Relaxed structures: R-3m BaGeF6(11-20) on I-42d CuGaS2(101)

2 cells of BaGeF6(11-20) on 2 of CuGaS2(101), with [1-102] along [11-1]; the film is strained by +3.0% and +2.0% in the plane and −1.3% along its normal. The learned potential PET-MAD placed the film on the substrate, for up to three pairs of terminations. DFT then relaxed up to 6 Å on each side of the interface, with the rest of the substrate held and the rest of the film rigid, and the same atoms of each slab alone.

The interface (10 Ba, 20 Cu, 60 F, 20 Ga, 10 Ge and 40 S atoms), relaxed in r2SCAN+rVV10:
160
Lattice="-2.6528 5.8653 0 -7.9583 -5.8653 0 0 0 56" pbc="T T F"
S -6.952 1.563 7.212
S -1.647 1.563 7.212
Cu -8.031 -5.598 7.766
Cu -5.378 0.267 7.766
Cu -8.263 -3.011 8.419
Cu -5.611 2.854 8.419
S -9.19 -0.915 8.718
S -3.884 -0.915 8.718
Ga -7.873 0.956 9.169
Ga -2.568 0.956 9.169
S -6.598 -3.18 9.875
S -3.945 2.685 9.875
Ga -5.313 -1.379 10.464
Ga -2.66 4.486 10.464
S -6.64 0.38 11.049
S -1.335 0.38 11.049
Cu -7.958 -3.727 11.626
Cu -5.305 2.138 11.626
S -9.282 -1.967 12.226
S -3.977 -1.967 12.226
Cu -7.958 -0.2 12.817
Cu -2.653 -0.2 12.817
S -6.632 -4.301 13.406
S -3.979 1.565 13.406
Ga -5.306 -2.533 14
Ga -2.653 3.332 14
S -6.634 -0.767 14.591
S -1.329 -0.767 14.591
Ga -7.958 -4.866 15.183
Ga -5.306 0.999 15.183
S -6.632 2.767 15.777
S -1.326 2.767 15.777
Cu -7.958 -1.333 16.366
Cu -2.653 -1.333 16.366
S -9.282 0.433 16.957
S -3.977 0.433 16.957
Cu -5.306 -3.666 17.549
Cu -2.653 2.199 17.549
S -6.632 -1.901 18.138
S -3.979 3.964 18.138
Ga -5.306 -0.134 18.732
Ga -2.653 5.732 18.732
S -6.634 1.633 19.323
S -1.329 1.633 19.323
Ga -7.958 -2.466 19.915
Ga -5.306 3.399 19.915
S -9.285 -0.699 20.509
S -3.979 -0.699 20.509
Cu -7.958 1.066 21.098
Cu -2.653 1.066 21.098
S -6.629 -3.033 21.689
S -3.977 2.832 21.689
Cu -5.306 -1.267 22.281
Cu -2.653 4.599 22.281
S -6.632 0.499 22.87
S -1.326 0.499 22.87
Ga -7.958 -3.599 23.464
Ga -5.306 2.266 23.464
S -9.287 -1.833 24.055
S -3.982 -1.833 24.055
Ga -2.653 -0.069 24.639
Ga -7.929 -0.08 24.659
S -6.583 -4.163 25.213
S -4.001 1.679 25.264
Cu -2.661 3.449 25.842
Cu -5.265 -2.4 25.889
S -6.612 -0.624 26.45
S -1.34 -0.64 26.399
Cu -7.843 -4.844 26.978
Cu -5.245 1.11 27.141
S -9.097 -2.987 27.437
S -6.624 2.87 27.698
Ga -2.607 -1.201 28.248
Ga -8.004 -1.083 28.23
Ga -2.961 2.429 28.597
S -9.376 0.582 28.894
S -3.951 0.487 28.959
Ga -5.564 -3.408 29.284
S -3.747 4.065 29.762
S -6.721 -1.643 29.985
F -7.658 2.138 31.248
F -1.675 -0.244 31.927
F -5.305 2.727 31.949
F -9.594 -0.056 31.953
F -4.637 -1.582 32.687
Ge -6.822 2.552 32.844
F -6.452 0.773 33.015
F -2.667 3.817 33.017
Ba -7.691 -1.71 33.094
Ba -3.595 1.109 33.115
Ge -2.976 5.61 33.091
F -8.568 -4.322 33.178
F -5.699 -3.541 33.767
F -1.6 -0.516 34.367
F -9.659 -0.138 34.397
F -5.887 2.844 34.369
F -6.912 -0.557 35.429
F -4.335 -0.128 35.397
F -2.912 2.356 35.418
F -8.28 -2.983 35.453
F -5.223 -2.11 36.595
F -1.199 0.846 36.649
Ba -8.933 1.127 36.639
Ba -4.939 4.045 36.634
Ge -5.607 -0.349 36.664
F -6.001 1.404 36.679
Ge -1.623 2.593 36.668
F -2.055 4.338 36.699
F -8.305 -3.053 37.915
F -6.868 -0.606 37.918
F -4.326 -0.121 37.915
F -2.889 2.326 37.918
F -5.541 -3.538 38.987
F -1.562 -0.606 38.987
F -9.633 -0.122 38.988
F -5.654 2.81 38.988
Ba -7.586 -1.83 40.245
F -4.715 -1.541 40.245
F -6.484 0.813 40.247
Ba -3.607 1.102 40.245
F -0.736 1.392 40.245
Ge -6.925 2.57 40.246
F -2.505 3.746 40.247
Ge -2.946 5.503 40.246
F -5.541 -3.539 41.507
F -1.562 -0.606 41.507
F -9.631 -0.12 41.504
F -5.652 2.812 41.504
F -8.307 -3.055 42.577
F -6.867 -0.605 42.575
F -4.328 -0.122 42.577
F -2.888 2.327 42.575
F -5.177 -2.112 43.844
Ge -5.598 -0.363 43.824
F -1.198 0.821 43.844
F -6.019 1.387 43.837
Ge -1.619 2.57 43.824
F -2.039 4.319 43.837
Ba -8.914 1.104 43.891
Ba -4.935 4.036 43.891
F -8.29 -3.055 45.072
F -6.886 -0.597 45.074
F -4.311 -0.122 45.072
F -2.906 2.336 45.074
F -5.548 -3.452 46.235
F -1.569 -0.519 46.235
F -9.629 -0.218 46.231
F -5.649 2.715 46.231
Ba -7.588 -1.83 47.377
Ba -3.608 1.103 47.377
F -8.518 -4.422 47.499
F -4.538 -1.489 47.499
F -6.656 0.76 47.514
Ge -6.925 2.568 47.537
F -2.677 3.693 47.514
Ge -2.946 5.501 47.537
F -5.6 -3.364 48.718
F -1.621 -0.431 48.718
F -9.575 -0.286 48.715
F -5.596 2.647 48.715

The strained slab of R-3m BaGeF6(11-20) alone (10 Ba, 60 F and 10 Ge atoms), relaxed in r2SCAN+rVV10:
80
Lattice="-2.6528 5.8653 0 -7.9583 -5.8653 0 0 0 30.24" pbc="T T F"
F -5.547 -3.38 6.649
F -1.569 -0.449 6.65
F -9.522 -0.302 6.65
F -5.543 2.632 6.652
Ge -6.871 2.554 7.83
Ge -2.892 5.487 7.83
F -8.464 -4.436 7.864
F -4.485 -1.503 7.863
F -6.602 0.745 7.855
F -2.623 3.678 7.853
Ba -7.534 -1.844 7.99
Ba -3.555 1.088 7.99
F -5.493 -3.464 9.133
F -1.514 -0.532 9.133
F -9.575 -0.232 9.135
F -5.596 2.701 9.134
F -8.237 -3.072 10.292
F -6.833 -0.614 10.293
F -4.258 -0.139 10.292
F -2.854 2.319 10.293
F -5.122 -2.127 11.523
Ge -5.545 -0.378 11.542
F -1.143 0.806 11.523
Ba -8.86 1.089 11.477
F -5.966 1.37 11.527
Ge -1.566 2.554 11.542
Ba -4.881 4.021 11.477
F -1.987 4.303 11.527
F -8.252 -3.068 12.787
F -6.814 -0.621 12.791
F -4.272 -0.135 12.787
F -2.835 2.312 12.791
F -5.488 -3.553 13.859
F -1.508 -0.62 13.859
F -9.58 -0.137 13.86
F -5.601 2.796 13.86
Ba -7.533 -1.845 15.117
F -4.662 -1.555 15.118
F -6.431 0.798 15.12
Ba -3.554 1.088 15.117
F -0.683 1.377 15.118
Ge -6.871 2.556 15.118
F -2.452 3.731 15.12
Ge -2.892 5.488 15.118
F -5.488 -3.553 16.379
F -1.509 -0.621 16.379
F -9.578 -0.135 16.376
F -5.599 2.798 16.376
F -8.254 -3.07 17.449
F -6.814 -0.62 17.447
F -4.274 -0.137 17.449
F -2.835 2.313 17.447
F -5.123 -2.126 18.716
Ge -5.545 -0.377 18.696
F -1.144 0.806 18.716
F -5.965 1.372 18.71
Ge -1.566 2.555 18.696
F -1.986 4.305 18.71
Ba -8.86 1.089 18.763
Ba -4.881 4.022 18.763
F -8.237 -3.07 19.945
F -6.832 -0.612 19.946
F -4.258 -0.137 19.945
F -2.853 2.321 19.946
F -5.495 -3.466 21.107
F -1.516 -0.534 21.107
F -9.575 -0.233 21.104
F -5.596 2.7 21.104
Ba -7.534 -1.844 22.25
Ba -3.555 1.089 22.25
F -8.464 -4.436 22.372
F -4.485 -1.504 22.372
F -6.603 0.746 22.386
Ge -6.872 2.554 22.409
F -2.624 3.678 22.386
Ge -2.893 5.487 22.409
F -5.547 -3.378 23.591
F -1.568 -0.446 23.591
F -9.522 -0.301 23.588
F -5.543 2.632 23.588

The interface (10 Ba, 20 Cu, 60 F, 20 Ga, 10 Ge and 40 S atoms), relaxed in r2SCAN+rVV10:
160
Lattice="-2.6528 5.8653 0 -7.9583 -5.8653 0 0 0 56" pbc="T T F"
S -9.284 -0.834 7.168
S -3.979 -0.834 7.168
S -6.692 -3.13 8.155
S -4.04 2.735 8.155
Ga -8.339 0.771 8.293
Ga -3.034 0.771 8.293
Ga -5.313 -1.472 8.847
Ga -2.661 4.394 8.847
S -6.557 0.371 9.576
S -1.252 0.371 9.576
Cu -7.859 -3.69 10.036
Cu -5.207 2.175 10.036
S -9.297 -1.992 10.678
S -3.992 -1.992 10.678
Cu -7.992 -0.219 11.259
Cu -2.686 -0.22 11.259
S -6.631 -4.296 11.87
S -3.979 1.569 11.87
Ga -5.306 -2.533 12.46
Ga -2.653 3.332 12.46
S -6.634 -0.767 13.051
S -1.329 -0.767 13.051
Ga -7.958 -4.866 13.643
Ga -5.306 0.999 13.643
S -6.632 2.767 14.236
S -1.326 2.767 14.236
Cu -7.958 -1.333 14.826
Cu -2.653 -1.333 14.826
S -9.282 0.433 15.417
S -3.977 0.433 15.417
Cu -5.306 -3.666 16.009
Cu -2.653 2.199 16.009
S -6.632 -1.901 16.598
S -3.979 3.964 16.598
Ga -5.306 -0.134 17.192
Ga -2.653 5.732 17.192
S -6.634 1.633 17.783
S -1.329 1.633 17.783
Ga -7.958 -2.466 18.374
Ga -5.306 3.399 18.374
S -9.285 -0.699 18.968
S -3.979 -0.699 18.968
Cu -7.958 1.066 19.557
Cu -2.653 1.066 19.557
S -6.629 -3.033 20.149
S -3.977 2.832 20.149
Cu -5.306 -1.267 20.741
Cu -2.653 4.599 20.741
S -6.632 0.499 21.33
S -1.326 0.499 21.33
Ga -7.958 -3.599 21.923
Ga -5.306 2.266 21.923
S -9.287 -1.833 22.515
S -3.982 -1.833 22.515
Ga -7.958 -0.067 23.106
Ga -2.653 -0.067 23.106
S -6.632 -4.165 23.7
S -3.979 1.701 23.7
Cu -5.306 -2.4 24.289
Cu -2.653 3.466 24.289
S -6.614 -0.628 24.868
S -1.33 -0.636 24.886
Cu -7.971 -4.732 25.462
Cu -5.282 1.125 25.498
S -1.325 2.901 26.049
S -6.63 2.89 26.059
Ga -7.955 -1.206 26.626
Ga -2.645 -1.229 26.67
S -9.233 0.603 27.184
S -3.951 0.564 27.27
Ga -5.273 -3.489 27.89
Ga -2.501 2.256 27.928
S -6.591 -1.66 28.417
S -3.853 4.098 28.415
Cu -0.227 0.297 28.63
Cu -5.601 0.389 28.756
Cu -5.355 2.964 29.411
Cu -7.991 -2.823 29.55
S -1.548 1.571 29.824
S -7.02 1.741 29.845
F -7.534 -2.294 31.793
F -3.543 0.579 31.887
F -2.234 3.566 31.971
F -6.14 0.188 32.085
F -5.158 2.323 33.011
F -8.593 -4.104 33.116
Ge -8.789 -2.299 33.082
F -8.967 -0.487 33.074
Ba -5.386 -3.814 33.201
Ba -1.511 -0.85 33.229
Ge -4.781 0.537 33.156
F -4.373 -1.243 33.315
F -7.43 -2.166 34.291
F -3.459 0.881 34.363
F -2.045 3.472 34.434
F -5.992 0.452 34.512
F -4.747 -2.642 35.549
F -0.76 0.342 35.526
F -8.804 0.809 35.511
F -4.827 3.717 35.502
F -7.845 -3.514 36.726
Ba -6.766 -0.878 36.739
F -3.861 -0.598 36.705
Ba -2.782 2.08 36.74
Ge -7.43 -5.266 36.769
Ge -3.451 -2.35 36.771
F -9.663 -1.148 36.798
F -5.668 1.775 36.818
F -4.726 -2.554 38.023
F -0.746 0.378 38.023
F -8.816 0.864 38.019
F -4.837 3.797 38.019
F -7.491 -2.07 39.093
F -6.052 0.379 39.091
F -3.512 0.862 39.093
F -2.072 3.312 39.091
Ba -5.444 -3.778 40.349
Ba -1.465 -0.846 40.349
F -9.205 -0.556 40.35
F -5.226 2.377 40.35
F -8.322 -4.068 40.352
Ge -8.762 -2.311 40.35
F -4.342 -1.135 40.352
Ge -4.783 0.622 40.35
F -7.489 -2.068 41.608
F -6.052 0.378 41.611
F -3.51 0.864 41.608
F -2.073 3.311 41.611
F -4.725 -2.553 42.679
F -0.746 0.379 42.679
F -8.818 0.862 42.681
F -4.838 3.795 42.681
Ge -7.436 -5.243 43.928
F -7.856 -3.494 43.941
Ge -3.456 -2.311 43.928
F -9.667 -1.127 43.948
F -3.877 -0.561 43.941
F -5.688 1.806 43.948
Ba -6.772 -0.844 43.995
Ba -2.793 2.088 43.995
F -4.744 -2.545 45.178
F -0.764 0.388 45.178
F -8.801 0.862 45.177
F -4.822 3.795 45.177
F -7.487 -2.166 46.336
F -6.059 0.465 46.339
F -3.507 0.767 46.336
F -2.08 3.398 46.339
Ba -5.446 -3.777 47.482
Ba -1.467 -0.845 47.482
F -8.493 -4.12 47.618
Ge -8.762 -2.312 47.641
F -4.514 -1.188 47.618
F -9.028 -0.504 47.604
Ge -4.783 0.621 47.641
F -5.049 2.429 47.604
F -7.433 -2.234 48.82
F -6.111 0.554 48.823
F -3.454 0.699 48.82
F -2.132 3.486 48.823
